Relaxed structures from a DFT study of Al on Si's site at the C core of the basal 30° Shockley partial in SiC (P63mc)

They can include metastable forms and reference structures, such as a clean host or a free molecule. Learned potentials proposed many of the starting structures, and made any amorphous part.

The defect in the dipole's cell (AlC448Si447, charge -1), relaxed in r2SCAN:
896
Lattice="19.1785 -20.1684 -0.681 18.2296 20.1684 0.7312 0 0 12.3107" pbc="T T T"
Si 20.818 -2.198 0.13
C 15.4 -0.328 0.082
C 17.27 -17.956 0.193
Si 20.84 -17.334 0.198
C 20.898 -5.352 0.24
Si 19.105 -4.727 0.226
C 19.053 -2.833 0.155
C 24.433 -2.799 0.184
Si 15.489 -2.216 0.187
Si 26.209 -2.136 0.196
C 15.553 -15.434 0.285
C 20.888 -15.441 0.251
Si 19.116 -14.809 0.261
C 19.142 -12.913 0.291
C 24.5 -12.921 0.317
Si 15.586 -12.287 0.324
Si 20.927 -12.29 0.292
C 15.594 -10.404 0.323
C 20.933 -10.397 0.303
Si 17.37 -9.771 0.301
Si 22.715 -9.762 0.324
C 17.363 -7.878 0.282
C 22.707 -7.859 0.317
Si 15.582 -7.259 0.295
Si 20.919 -7.243 0.283
C 15.563 -5.374 0.267
Si 13.78 -4.752 0.304
Si 24.474 -4.695 0.277
C 13.742 -2.86 0.267
Si 10.253 -2.3 0.307
C 13.807 -12.903 0.363
C 10.258 -10.392 0.424
C 26.288 -10.399 0.386
Si 12.037 -9.773 0.373
C 12.034 -7.893 0.352
Si 10.252 -7.282 0.412
Si 26.285 -7.21 0.393
C 10.249 -5.415 0.413
C 26.281 -5.297 0.358
Si 28.072 -9.766 0.453
C 28.067 -7.852 0.478
Si 8.479 -4.772 0.492
Si 29.896 -4.697 0.544
C 8.485 -2.898 0.532
C 31.673 -5.348 0.597
C 29.94 -2.8 0.603
Si 5.003 -2.221 0.65
Al 8.678 0.246 0.612
C 3.218 -2.845 0.666
Si 31.754 -2.19 0.69
C 5.074 -0.33 0.751
C 31.88 -0.296 0.837
Si 3.332 0.31 0.779
Si 35.422 0.322 0.838
Si 30.143 0.345 0.91
C 3.427 2.203 0.878
C 8.865 2.204 1.041
C 30.203 2.243 1.025
Si 7.076 2.791 0.959
Si 33.741 2.846 0.961
C 7.085 4.7 1.004
Si 5.306 5.341 0.969
Si 7.113 7.862 1.044
Si 28.481 2.972 1.141
Si 10.697 5.301 1.13
Si 32.019 5.375 1.069
C 10.692 7.22 1.128
C 28.491 4.828 1.162
Si 26.711 5.421 1.239
C 26.709 7.297 1.23
Si 12.473 7.855 1.208
Si 28.489 7.905 1.17
C 12.466 9.757 1.217
Si 24.927 10.4 1.225
C 24.929 12.279 1.22
Si 12.473 12.925 1.249
C 24.999 2.253 1.314
C 12.499 4.688 1.262
C 23.183 4.753 1.321
Si 16.077 5.35 1.328
Si 21.405 5.373 1.341
C 16.053 7.248 1.284
C 21.385 7.265 1.308
Si 17.828 7.877 1.304
Si 23.154 7.897 1.283
C 17.819 9.766 1.292
C 23.15 9.776 1.264
Si 14.249 10.391 1.262
Si 19.597 10.4 1.291
C 14.254 12.293 1.282
C 19.604 12.292 1.299
Si 17.829 12.916 1.308
Si 23.159 12.909 1.268
C 17.853 14.805 1.339
C 23.173 14.787 1.299
Si 16.082 15.44 1.339
Si 21.412 15.432 1.336
Si 25.074 0.353 1.436
C 14.344 2.193 1.421
C 19.708 2.217 1.426
Si 12.521 2.785 1.353
Si 17.918 2.838 1.425
Si 23.224 2.866 1.37
C 17.867 4.727 1.358
C 16.132 17.335 1.4
Si 17.923 17.965 1.418
C 23.344 -0.296 1.525
Si 19.808 0.322 1.532
C 18.001 19.86 1.497
C 18.062 -0.32 1.571
Si 14.447 0.301 1.593
C 19.931 -17.958 1.723
Si 18.169 -17.328 1.74
C 16.395 -2.845 1.726
C 21.731 -2.821 1.692
Si 18.15 -2.209 1.682
Si 23.501 -2.18 1.687
C 12.662 -0.347 1.686
C 18.216 -15.438 1.794
Si 16.448 -14.805 1.824
Si 21.795 -14.815 1.8
C 21.819 -12.914 1.83
Si 18.253 -12.289 1.834
C 18.261 -10.401 1.839
Si 20.04 -9.767 1.838
C 14.695 -7.88 1.843
C 20.031 -7.871 1.823
Si 18.248 -7.251 1.814
C 18.226 -5.364 1.777
C 23.582 -5.333 1.818
Si 16.441 -4.737 1.787
Si 21.782 -4.717 1.773
C 27.207 -2.719 1.815
Si 12.823 -2.228 1.798
C 16.472 -12.912 1.854
Si 12.925 -12.274 1.912
Si 23.607 -12.292 1.853
C 12.929 -10.398 1.904
C 23.61 -10.393 1.87
Si 14.703 -9.77 1.864
Si 25.395 -9.758 1.915
C 25.388 -7.845 1.921
Si 12.912 -7.263 1.878
Si 23.598 -7.229 1.861
C 12.894 -5.378 1.86
Si 11.111 -4.75 1.933
Si 27.192 -4.653 1.903
C 11.065 -2.827 1.936
Si 9.365 -9.773 1.972
C 9.362 -7.9 1.957
Si 7.59 -7.272 2.018
Si 28.966 -7.222 2.035
C 7.598 -5.401 2.041
C 28.976 -5.315 2.051
Si 5.838 -4.747 2.103
Si 7.659 -2.238 2.126
Si 29.052 -2.158 2.144
Si 32.582 -4.721 2.16
C 5.871 -2.862 2.165
C 32.632 -2.823 2.228
Si 2.35 -2.207 2.216
Si 34.432 -2.2 2.267
C 7.766 -0.381 2.278
C 2.418 -0.313 2.296
Si 0.669 0.319 2.317
Si 6.027 0.281 2.294
Si 27.636 0.551 2.347
C 34.52 -0.305 2.366
Si 32.763 0.33 2.402
Si 4.35 2.819 2.435
C 29.274 -0.292 2.454
C 6.123 2.179 2.456
C 32.845 2.22 2.496
C 4.394 4.717 2.492
Si 9.77 2.75 2.625
Si 31.094 2.862 2.566
C 9.798 4.671 2.646
C 31.126 4.751 2.614
Si 8.003 5.315 2.566
C 8.008 7.23 2.589
C 27.621 2.369 2.704
Si 29.371 5.419 2.693
C 29.378 7.295 2.701
Si 9.794 7.853 2.657
C 9.788 9.76 2.682
Si 11.57 10.395 2.747
Si 25.853 2.919 2.823
C 25.828 4.791 2.796
Si 13.394 5.33 2.801
Si 24.055 5.398 2.843
C 13.376 7.235 2.763
C 18.722 7.256 2.85
C 24.044 7.282 2.819
Si 15.154 7.867 2.811
Si 20.494 7.885 2.845
Si 25.818 7.904 2.775
C 15.145 9.761 2.807
C 20.486 9.77 2.829
C 25.816 9.776 2.756
Si 16.926 10.395 2.829
Si 22.263 10.403 2.808
C 11.57 12.304 2.773
C 16.932 12.292 2.842
C 22.267 12.289 2.81
Si 15.154 12.917 2.831
Si 20.496 12.916 2.838
C 11.607 2.145 2.898
C 22.358 2.231 2.929
Si 15.239 2.824 2.948
C 15.192 4.716 2.868
C 20.529 4.737 2.892
Si 18.746 5.361 2.889
C 15.178 14.809 2.862
C 20.516 14.801 2.87
Si 18.751 15.437 2.888
C 18.794 17.33 2.946
C 26.055 -0.246 2.989
Si 22.447 0.336 3.044
C 17.04 2.207 2.973
Si 20.578 2.848 2.951
C 15.405 -0.333 3.125
C 20.702 -0.31 3.09
Si 17.149 0.312 3.084
C 19.052 -2.833 3.235
Si 20.815 -2.198 3.21
C 17.27 -17.956 3.27
Si 20.838 -17.332 3.274
C 20.888 -15.44 3.329
Si 19.115 -14.808 3.338
C 15.564 -5.375 3.341
C 20.897 -5.352 3.319
Si 19.105 -4.728 3.305
C 13.743 -2.865 3.323
C 24.449 -2.786 3.26
Si 15.49 -2.22 3.251
Si 26.237 -2.117 3.279
Si 11.782 0.261 3.286
C 15.554 -15.433 3.362
C 13.807 -12.903 3.44
C 19.141 -12.912 3.369
C 24.5 -12.92 3.394
Si 15.586 -12.287 3.4
Si 20.927 -12.289 3.37
C 15.594 -10.403 3.398
C 20.933 -10.397 3.38
Si 12.037 -9.773 3.448
Si 17.37 -9.771 3.378
Si 22.715 -9.762 3.402
C 12.034 -7.893 3.429
C 17.363 -7.878 3.358
C 22.706 -7.861 3.396
Si 15.583 -7.259 3.372
Si 20.919 -7.243 3.361
C 26.283 -5.297 3.434
Si 13.781 -4.755 3.377
Si 24.48 -4.689 3.354
C 10.258 -10.39 3.502
C 26.288 -10.399 3.465
Si 28.072 -9.766 3.53
Si 10.253 -7.284 3.479
Si 26.286 -7.21 3.469
C 10.249 -5.417 3.483
C 28.068 -7.852 3.555
Si 8.476 -4.788 3.58
Si 29.894 -4.698 3.626
C 8.475 -2.923 3.646
Si 10.224 -2.311 3.587
C 31.673 -5.348 3.675
C 3.217 -2.844 3.739
C 29.936 -2.802 3.693
Si 4.999 -2.216 3.719
Si 31.749 -2.186 3.774
C 5.064 -0.323 3.806
Si 3.324 0.313 3.842
Si 8.572 0.257 3.848
C 31.86 -0.292 3.933
Si 35.424 0.322 3.916
Si 30.103 0.353 4.005
C 3.425 2.205 3.953
Si 7.038 2.802 4.03
Si 33.741 2.847 4.039
Si 5.302 5.343 4.046
C 8.813 2.143 4.1
C 30.205 2.241 4.109
C 7.083 4.7 4.082
Si 32.02 5.375 4.146
Si 7.112 7.862 4.122
C 10.21 -0.503 4.158
Si 28.475 2.929 4.228
C 28.487 4.803 4.243
Si 10.7 5.307 4.205
C 10.694 7.222 4.208
Si 28.488 7.908 4.248
C 12.505 4.694 4.333
Si 26.713 5.416 4.317
C 26.71 7.294 4.307
Si 12.474 7.856 4.286
C 12.467 9.758 4.295
C 23.15 9.776 4.341
Si 14.25 10.392 4.34
Si 24.927 10.401 4.302
C 24.929 12.281 4.296
Si 12.473 12.925 4.326
Si 23.159 12.911 4.343
C 24.999 2.262 4.388
Si 12.534 2.798 4.423
Si 23.225 2.867 4.445
C 17.866 4.726 4.436
C 23.183 4.754 4.398
Si 16.076 5.349 4.405
Si 21.405 5.374 4.418
C 16.053 7.247 4.362
C 21.385 7.265 4.386
Si 17.828 7.877 4.382
Si 23.155 7.898 4.36
C 17.819 9.766 4.37
Si 19.597 10.4 4.369
C 14.254 12.293 4.36
C 19.604 12.292 4.377
Si 17.829 12.916 4.386
C 17.853 14.805 4.417
C 23.173 14.791 4.372
Si 16.082 15.439 4.417
Si 21.411 15.433 4.412
Si 25.114 0.371 4.496
C 14.359 2.194 4.493
C 19.706 2.216 4.505
Si 17.916 2.836 4.503
C 16.132 17.334 4.478
Si 17.923 17.965 4.495
C 23.365 -0.288 4.585
Si 19.798 0.321 4.611
C 18.001 19.86 4.576
C 12.846 -0.365 4.74
C 18.044 -0.319 4.651
Si 14.534 0.299 4.655
C 19.932 -17.959 4.801
Si 18.169 -17.329 4.818
Si 21.785 -4.715 4.85
C 16.385 -2.842 4.804
C 21.735 -2.819 4.767
Si 18.143 -2.208 4.759
Si 23.506 -2.173 4.76
C 18.216 -15.438 4.872
Si 16.448 -14.805 4.902
Si 21.792 -14.811 4.878
C 16.471 -12.911 4.931
C 21.818 -12.912 4.908
Si 18.253 -12.289 4.912
Si 23.608 -12.294 4.931
C 18.26 -10.401 4.916
C 23.611 -10.394 4.949
Si 14.708 -9.776 4.942
Si 20.039 -9.767 4.916
C 14.706 -7.893 4.921
C 20.03 -7.871 4.901
Si 18.246 -7.251 4.892
Si 23.599 -7.229 4.937
C 12.928 -5.419 4.938
C 18.223 -5.363 4.855
C 23.584 -5.333 4.893
Si 16.436 -4.736 4.866
C 27.198 -2.729 4.896
Si 12.872 -2.258 4.872
Si 12.925 -12.273 4.989
C 12.93 -10.397 4.981
Si 9.366 -9.77 5.049
Si 25.395 -9.758 4.993
C 9.365 -7.892 5.035
C 25.389 -7.845 4.998
Si 12.93 -7.284 4.956
Si 11.153 -4.835 5.009
Si 27.189 -4.656 4.982
C 11.168 -3.007 5.008
Si 7.588 -7.276 5.097
Si 28.966 -7.224 5.113
C 7.59 -5.408 5.121
C 28.974 -5.319 5.13
Si 5.83 -4.753 5.181
Si 32.584 -4.722 5.237
C 5.843 -2.869 5.243
Si 7.604 -2.246 5.198
Si 29.023 -2.147 5.223
C 32.637 -2.826 5.303
Si 2.354 -2.207 5.295
Si 34.434 -2.2 5.343
C 7.613 -0.356 5.319
C 2.43 -0.312 5.376
C 34.526 -0.305 5.441
Si 0.673 0.318 5.397
Si 5.927 0.301 5.376
C 29.162 -0.261 5.515
Si 32.774 0.332 5.471
C 6.1 2.19 5.534
Si 4.335 2.831 5.515
C 32.849 2.222 5.573
Si 31.098 2.864 5.64
C 4.389 4.722 5.57
Si 8.005 5.31 5.642
Si 9.796 2.739 5.692
C 9.799 4.657 5.71
C 31.128 4.752 5.69
C 8.01 7.225 5.667
Si 9.794 7.852 5.735
C 27.592 2.373 5.777
Si 29.373 5.422 5.762
C 13.376 7.232 5.841
C 29.379 7.297 5.775
C 9.788 9.76 5.76
C 25.817 9.778 5.833
Si 11.57 10.394 5.825
C 10.245 -0.515 5.898
Si 25.838 2.929 5.898
C 15.192 4.715 5.948
C 25.823 4.798 5.876
Si 13.393 5.327 5.882
Si 24.052 5.401 5.921
C 18.723 7.256 5.927
C 24.043 7.284 5.897
Si 15.154 7.866 5.889
Si 20.494 7.885 5.923
Si 25.819 7.905 5.852
C 15.145 9.76 5.885
C 20.487 9.771 5.906
Si 16.926 10.395 5.906
Si 22.263 10.404 5.885
C 11.57 12.303 5.851
C 16.932 12.292 5.92
C 22.268 12.291 5.887
Si 15.154 12.916 5.908
Si 20.497 12.917 5.916
C 15.179 14.808 5.94
C 20.518 14.802 5.947
C 25.949 -0.284 6.045
C 11.64 2.156 5.956
C 22.362 2.231 6.005
Si 15.236 2.823 6.029
Si 20.58 2.848 6.027
C 20.53 4.736 5.969
Si 18.747 5.361 5.966
Si 18.751 15.438 5.966
C 18.796 17.332 6.024
Si 22.459 0.336 6.111
Si 27.591 0.555 6.141
C 17.038 2.207 6.055
C 15.399 -0.329 6.234
C 20.71 -0.31 6.162
Si 11.869 0.265 6.195
Si 17.146 0.312 6.181
C 17.269 -17.956 6.348
C 19.054 -2.833 6.309
C 24.433 -2.799 6.339
Si 15.492 -2.218 6.341
Si 20.818 -2.198 6.285
Si 20.837 -17.333 6.354
C 15.553 -15.434 6.441
C 20.888 -15.441 6.407
Si 19.116 -14.809 6.416
C 19.142 -12.912 6.446
Si 20.927 -12.29 6.448
C 17.363 -7.879 6.438
Si 20.919 -7.243 6.438
C 15.564 -5.375 6.422
C 20.898 -5.352 6.395
Si 19.106 -4.728 6.381
Si 24.474 -4.695 6.433
C 13.745 -2.863 6.42
Si 26.209 -2.136 6.351
C 13.807 -12.903 6.518
C 24.503 -12.925 6.472
Si 15.586 -12.287 6.479
C 15.594 -10.403 6.478
C 20.933 -10.397 6.458
C 26.289 -10.401 6.542
Si 12.038 -9.774 6.528
Si 17.37 -9.771 6.456
Si 22.715 -9.762 6.48
C 12.034 -7.894 6.507
C 22.707 -7.86 6.473
Si 15.583 -7.26 6.451
Si 26.285 -7.21 6.548
C 26.281 -5.297 6.514
Si 13.782 -4.755 6.46
Si 10.25 -2.319 6.483
C 10.258 -10.392 6.579
Si 28.071 -9.766 6.608
C 28.067 -7.852 6.633
Si 10.253 -7.285 6.567
C 10.25 -5.417 6.568
Si 8.479 -4.784 6.646
Si 29.896 -4.697 6.699
C 8.488 -2.91 6.687
C 31.673 -5.348 6.752
C 3.218 -2.844 6.822
C 29.94 -2.8 6.759
Si 5 -2.219 6.807
Si 31.754 -2.19 6.845
Si 8.665 0.246 6.756
C 5.069 -0.327 6.911
Si 3.324 0.312 6.937
C 31.88 -0.296 6.992
Si 35.42 0.322 6.994
C 3.425 2.203 7.035
Si 30.143 0.345 7.065
Si 7.053 2.784 7.103
Si 33.741 2.846 7.117
Si 5.306 5.336 7.124
C 8.851 2.116 7.156
C 30.203 2.243 7.18
C 7.092 4.686 7.158
Si 32.019 5.375 7.224
Si 7.114 7.86 7.2
Si 28.481 2.972 7.296
C 28.491 4.827 7.317
Si 10.698 5.295 7.284
C 10.691 7.214 7.284
Si 28.489 7.905 7.325
C 12.5 4.686 7.415
Si 26.711 5.421 7.394
C 16.054 7.248 7.439
C 26.709 7.297 7.385
Si 12.473 7.853 7.364
Si 23.154 7.897 7.438
C 12.465 9.756 7.373
C 17.819 9.766 7.447
C 23.15 9.775 7.419
Si 14.249 10.391 7.418
Si 19.597 10.4 7.447
Si 24.927 10.399 7.38
C 14.254 12.293 7.438
C 24.928 12.278 7.375
Si 12.473 12.924 7.404
Si 23.159 12.91 7.423
C 24.999 2.253 7.469
Si 12.524 2.785 7.509
Si 23.224 2.865 7.525
C 17.868 4.727 7.512
C 23.183 4.753 7.476
Si 16.078 5.35 7.483
Si 21.405 5.373 7.497
C 21.385 7.265 7.464
Si 17.829 7.877 7.459
C 19.603 12.292 7.454
Si 17.828 12.916 7.463
C 17.852 14.805 7.494
C 23.174 14.791 7.454
Si 16.082 15.439 7.494
Si 21.411 15.433 7.492
Si 25.074 0.353 7.591
C 14.345 2.191 7.575
C 19.709 2.217 7.581
Si 17.919 2.838 7.58
C 16.131 17.335 7.556
Si 17.922 17.965 7.573
C 18.064 -0.321 7.724
C 23.344 -0.296 7.68
Si 14.456 0.298 7.748
Si 19.809 0.321 7.686
C 17.997 19.86 7.652
C 21.731 -2.821 7.848
Si 18.151 -2.209 7.836
Si 23.501 -2.18 7.843
C 12.673 -0.353 7.836
C 19.93 -17.958 7.879
Si 18.168 -17.328 7.896
C 18.216 -15.438 7.95
C 18.227 -5.364 7.932
Si 16.442 -4.738 7.943
Si 21.782 -4.717 7.929
C 16.397 -2.846 7.88
Si 16.448 -14.805 7.979
Si 21.796 -14.816 7.956
C 16.472 -12.912 8.009
C 21.82 -12.915 7.985
Si 18.253 -12.289 7.99
Si 23.609 -12.295 8.009
C 18.261 -10.401 7.994
C 23.611 -10.395 8.026
Si 14.704 -9.771 8.02
Si 20.04 -9.767 7.994
C 14.696 -7.882 7.999
C 20.032 -7.871 7.979
Si 12.914 -7.266 8.034
Si 18.249 -7.252 7.969
Si 23.598 -7.229 8.016
C 12.897 -5.383 8.015
C 23.582 -5.333 7.974
C 27.207 -2.719 7.971
Si 12.83 -2.235 7.952
Si 12.925 -12.275 8.067
C 12.929 -10.399 8.059
Si 9.365 -9.775 8.126
Si 25.395 -9.759 8.071
C 9.362 -7.903 8.111
C 25.388 -7.846 8.076
Si 11.115 -4.761 8.09
Si 27.192 -4.653 8.059
C 11.073 -2.842 8.09
Si 7.589 -7.276 8.173
Si 28.966 -7.222 8.19
C 7.597 -5.405 8.195
C 28.976 -5.316 8.207
Si 5.84 -4.749 8.259
Si 32.582 -4.721 8.315
C 5.876 -2.858 8.319
Si 7.67 -2.257 8.271
Si 29.052 -2.158 8.299
C 7.831 -0.369 8.348
C 32.632 -2.824 8.383
Si 2.347 -2.207 8.372
Si 34.432 -2.2 8.422
C 2.411 -0.313 8.45
Si 6.03 0.281 8.442
C 34.519 -0.305 8.522
Si 0.665 0.319 8.473
Si 27.636 0.551 8.502
C 29.274 -0.292 8.61
Si 32.763 0.33 8.558
C 6.129 2.173 8.61
Si 4.349 2.816 8.592
C 4.397 4.713 8.647
C 32.845 2.22 8.651
Si 31.093 2.862 8.721
Si 8.004 5.306 8.722
C 8.01 7.223 8.744
Si 9.782 2.72 8.791
C 9.794 4.646 8.788
C 31.126 4.751 8.769
Si 29.371 5.419 8.848
Si 9.794 7.851 8.812
C 9.788 9.759 8.837
C 27.621 2.369 8.859
C 13.377 7.233 8.917
C 29.378 7.295 8.857
Si 25.818 7.904 8.93
C 25.816 9.776 8.911
Si 11.57 10.394 8.902
C 11.57 12.303 8.928
C 11.614 2.135 9.05
Si 25.853 2.919 8.979
C 15.194 4.715 9.022
C 20.529 4.737 9.047
C 25.828 4.791 8.952
Si 13.395 5.329 8.956
Si 18.746 5.361 9.044
Si 24.055 5.397 8.999
C 18.722 7.256 9.005
C 24.044 7.281 8.975
Si 15.155 7.867 8.966
Si 20.494 7.885 9
C 15.145 9.761 8.962
C 20.486 9.77 8.984
Si 16.926 10.395 8.984
Si 22.263 10.403 8.963
C 16.932 12.292 8.997
C 22.267 12.289 8.964
Si 15.153 12.916 8.986
Si 20.496 12.916 8.993
C 15.178 14.809 9.018
C 20.516 14.801 9.024
Si 18.75 15.437 9.043
C 26.055 -0.246 9.144
C 17.042 2.207 9.128
C 22.358 2.23 9.084
Si 15.241 2.825 9.103
Si 20.578 2.848 9.106
C 18.793 17.33 9.101
C 20.702 -0.31 9.245
Si 17.155 0.312 9.238
Si 22.447 0.336 9.2
C 15.415 -0.333 9.277
C 17.27 -17.956 9.425
Si 20.841 -17.333 9.43
C 19.052 -2.833 9.39
C 24.449 -2.786 9.415
Si 15.493 -2.221 9.406
Si 20.815 -2.198 9.366
Si 26.237 -2.117 9.435
Si 11.801 0.248 9.436
C 15.554 -15.433 9.518
C 20.889 -15.441 9.484
Si 19.116 -14.809 9.494
C 19.142 -12.913 9.524
C 24.501 -12.923 9.55
Si 20.928 -12.29 9.525
C 20.933 -10.397 9.536
Si 17.37 -9.771 9.533
C 17.364 -7.879 9.514
Si 15.584 -7.26 9.528
Si 20.919 -7.243 9.516
C 15.565 -5.376 9.496
C 20.897 -5.352 9.475
Si 13.783 -4.757 9.533
Si 19.105 -4.728 9.46
Si 24.48 -4.689 9.51
C 13.748 -2.868 9.478
C 13.807 -12.904 9.595
Si 15.586 -12.288 9.555
C 15.594 -10.404 9.553
C 26.289 -10.401 9.619
Si 12.038 -9.775 9.604
Si 22.715 -9.763 9.557
C 12.035 -7.896 9.584
C 22.706 -7.861 9.551
Si 10.253 -7.29 9.635
Si 26.286 -7.21 9.624
C 10.249 -5.426 9.637
C 26.283 -5.297 9.59
C 10.257 -10.391 9.658
Si 28.072 -9.767 9.685
C 28.067 -7.853 9.71
Si 8.479 -4.793 9.733
Si 10.236 -2.325 9.735
C 31.673 -5.349 9.83
Si 29.894 -4.698 9.781
C 8.48 -2.93 9.791
C 29.936 -2.802 9.849
C 3.217 -2.845 9.892
Si 4.999 -2.219 9.877
Si 31.749 -2.186 9.93
C 5.064 -0.327 9.945
Si 8.6 0.24 10.01
Si 3.325 0.312 9.99
C 31.86 -0.292 10.088
Si 35.423 0.322 10.072
C 3.429 2.203 10.109
Si 30.103 0.353 10.16
Si 7.047 2.792 10.193
Si 33.741 2.847 10.194
C 7.087 4.693 10.238
Si 5.306 5.339 10.204
C 10.243 -0.521 10.286
C 8.821 2.13 10.26
C 30.205 2.241 10.264
Si 32.02 5.375 10.301
Si 7.114 7.86 10.277
Si 28.475 2.928 10.383
C 28.487 4.803 10.399
Si 10.701 5.3 10.357
C 10.693 7.218 10.357
Si 12.474 7.854 10.44
Si 28.488 7.907 10.404
C 24.999 2.262 10.544
C 12.506 4.691 10.485
Si 26.713 5.416 10.472
C 16.053 7.247 10.517
C 21.385 7.265 10.541
C 26.71 7.294 10.463
Si 17.828 7.876 10.537
Si 23.154 7.897 10.515
C 12.466 9.757 10.45
C 17.819 9.766 10.525
C 23.15 9.776 10.497
Si 14.249 10.391 10.495
Si 19.597 10.4 10.524
Si 24.927 10.401 10.458
C 14.254 12.293 10.515
C 19.604 12.292 10.532
C 24.93 12.28 10.452
Si 12.473 12.924 10.482
Si 17.829 12.916 10.541
Si 23.159 12.909 10.498
C 23.173 14.789 10.526
C 14.364 2.195 10.647
Si 12.537 2.794 10.582
Si 23.225 2.867 10.6
C 17.866 4.726 10.591
C 23.183 4.754 10.553
Si 16.075 5.349 10.561
Si 21.405 5.374 10.574
C 17.853 14.805 10.573
Si 16.082 15.439 10.572
Si 21.411 15.432 10.567
C 16.132 17.334 10.633
C 23.364 -0.288 10.74
Si 25.114 0.371 10.652
C 19.706 2.216 10.66
Si 17.916 2.836 10.659
Si 17.923 17.965 10.651
C 18.001 19.86 10.732
C 18.045 -0.319 10.807
Si 14.547 0.3 10.807
Si 19.798 0.321 10.767
C 21.735 -2.819 10.923
Si 18.143 -2.207 10.915
Si 23.506 -2.173 10.915
C 12.87 -0.363 10.886
C 19.934 -17.959 10.956
Si 18.17 -17.33 10.973
C 18.217 -15.439 11.027
Si 21.794 -14.813 11.034
Si 18.246 -7.251 11.047
C 18.223 -5.363 11.01
C 23.584 -5.333 11.048
Si 16.436 -4.736 11.021
Si 21.785 -4.715 11.005
C 16.385 -2.841 10.96
Si 12.871 -2.257 11.025
Si 16.448 -14.805 11.057
C 16.471 -12.912 11.087
C 21.818 -12.913 11.063
Si 12.925 -12.274 11.144
Si 18.253 -12.289 11.067
Si 23.608 -12.293 11.087
C 12.93 -10.397 11.137
C 18.26 -10.401 11.072
C 23.611 -10.394 11.103
Si 14.709 -9.777 11.098
Si 20.04 -9.767 11.071
Si 25.395 -9.759 11.148
C 14.708 -7.895 11.076
C 20.03 -7.871 11.057
Si 12.932 -7.287 11.112
Si 23.599 -7.229 11.092
C 12.932 -5.423 11.093
Si 27.189 -4.656 11.137
C 27.198 -2.73 11.052
Si 9.366 -9.77 11.205
C 9.365 -7.893 11.191
C 25.389 -7.845 11.153
Si 11.155 -4.843 11.162
C 11.174 -3.025 11.154
Si 7.589 -7.275 11.254
Si 28.966 -7.224 11.268
C 7.59 -5.407 11.277
C 28.974 -5.319 11.285
Si 5.828 -4.757 11.337
Si 7.598 -2.248 11.341
Si 32.584 -4.722 11.392
C 5.837 -2.881 11.396
Si 2.356 -2.208 11.449
Si 29.023 -2.147 11.378
C 7.589 -0.403 11.386
C 32.637 -2.826 11.459
Si 34.434 -2.2 11.499
C 2.434 -0.313 11.528
Si 5.946 0.288 11.52
C 34.526 -0.305 11.597
Si 0.676 0.318 11.551
Si 32.775 0.332 11.626
C 29.162 -0.261 11.67
C 6.112 2.183 11.694
C 32.849 2.222 11.728
Si 4.347 2.825 11.673
C 4.391 4.72 11.726
Si 31.098 2.864 11.795
C 31.128 4.752 11.846
Si 8.007 5.31 11.8
C 8.01 7.227 11.821
C 27.592 2.373 11.933
Si 9.798 2.74 11.876
C 9.804 4.666 11.86
Si 29.373 5.422 11.917
C 29.378 7.297 11.931
Si 9.795 7.85 11.889
C 9.788 9.759 11.914
C 10.297 -0.539 11.979
C 25.823 4.798 12.031
Si 13.391 5.326 12.038
C 13.375 7.232 11.996
Si 15.153 7.866 12.045
Si 25.818 7.905 12.007
C 15.144 9.76 12.04
C 25.817 9.778 11.989
Si 11.57 10.394 11.98
Si 22.263 10.403 12.041
C 11.57 12.303 12.006
C 22.269 12.29 12.042
C 11.648 2.157 12.111
Si 25.838 2.929 12.054
C 15.191 4.715 12.104
C 20.53 4.736 12.124
Si 18.746 5.361 12.122
Si 24.052 5.401 12.076
C 18.722 7.256 12.082
C 24.043 7.284 12.052
Si 20.494 7.885 12.078
C 20.487 9.77 12.062
Si 16.926 10.395 12.062
C 16.932 12.292 12.075
Si 15.154 12.916 12.064
Si 20.497 12.916 12.071
C 15.179 14.808 12.095
C 20.518 14.802 12.102
Si 18.752 15.438 12.121
C 25.948 -0.284 12.201
C 17.039 2.208 12.211
C 22.362 2.23 12.161
Si 15.236 2.824 12.184
Si 20.579 2.848 12.183
C 18.797 17.331 12.179
C 20.709 -0.31 12.319
Si 11.872 0.258 12.334
Si 17.146 0.313 12.338
Si 22.458 0.336 12.267
Si 27.59 0.555 12.296
